Relaxed structures: MoSSe on Mo0.5W0.5Se2

In the stack, the two sheets are strained by up to about 3% to share a cell.

The stack (Mo19S13Se37W6), relaxed in r2SCAN+rVV10:
75
Lattice="11.5694 0 0 5.7842 10.0197 0 0 0 24.0818" pbc="T T F"
Se 7.712 0.001 7.013
Se 4.821 1.668 7.01
Se 10.604 1.671 7.012
Se 7.714 3.338 7.01
Se 13.496 3.341 7.013
Se 4.819 5.011 7.013
Se 10.606 5.008 7.01
Se 7.712 6.681 7.012
Se 13.498 6.678 7.01
Se 4.821 8.348 7.009
Se 10.604 8.351 7.013
Se 7.713 10.018 7.009
W 5.782 0.006 8.664
Mo 2.895 1.666 8.663
W 8.673 1.675 8.664
Mo 5.788 3.334 8.663
W 11.565 3.346 8.665
Mo 8.681 5.004 8.663
W 14.458 5.015 8.665
W 5.782 6.684 8.664
Mo 11.573 6.674 8.664
Mo 14.464 8.343 8.663
W 8.674 8.356 8.664
Mo 5.787 10.014 8.662
Se 1.928 0.001 10.311
Se 7.711 0 10.316
Se 4.821 1.671 10.318
Se 10.6 1.67 10.313
Se 7.714 3.338 10.319
Se 13.494 3.342 10.315
Se 4.822 5.009 10.315
Se 10.606 5.009 10.319
Se 7.716 6.681 10.311
Se 13.499 6.677 10.32
Se 4.821 8.345 10.312
Se 10.606 8.354 10.315
Se 5.206 0.424 13.853
Se 8.322 1.2 13.853
Se 11.438 1.971 13.857
Se 2.982 2.738 13.854
Se 6.093 3.51 13.852
Se 9.21 4.281 13.853
Se 12.325 5.051 13.852
Se 3.867 5.824 13.854
Se 6.98 6.593 13.859
Se 10.097 7.36 13.855
Se 13.213 8.136 13.853
Se 16.328 8.908 13.861
Se 7.875 9.673 13.862
Mo 0.31 0.171 15.562
Mo 3.426 0.94 15.561
Mo 6.54 1.712 15.559
Mo 9.655 2.483 15.56
Mo 12.77 3.254 15.56
Mo 4.315 4.024 15.559
Mo 7.429 4.794 15.56
Mo 10.544 5.564 15.56
Mo 13.658 6.337 15.56
Mo 5.203 7.107 15.562
Mo 8.319 7.876 15.562
Mo 11.434 8.647 15.56
Mo 14.548 9.42 15.561
S 5.205 0.426 17.092
S 8.32 1.198 17.092
S 11.434 1.969 17.093
S 2.979 2.74 17.092
S 6.095 3.51 17.092
S 9.209 4.28 17.093
S 12.324 5.052 17.092
S 3.87 5.823 17.093
S 6.984 6.593 17.093
S 10.099 7.363 17.093
S 13.214 8.135 17.092
S 16.328 8.905 17.093
S 7.874 9.675 17.093
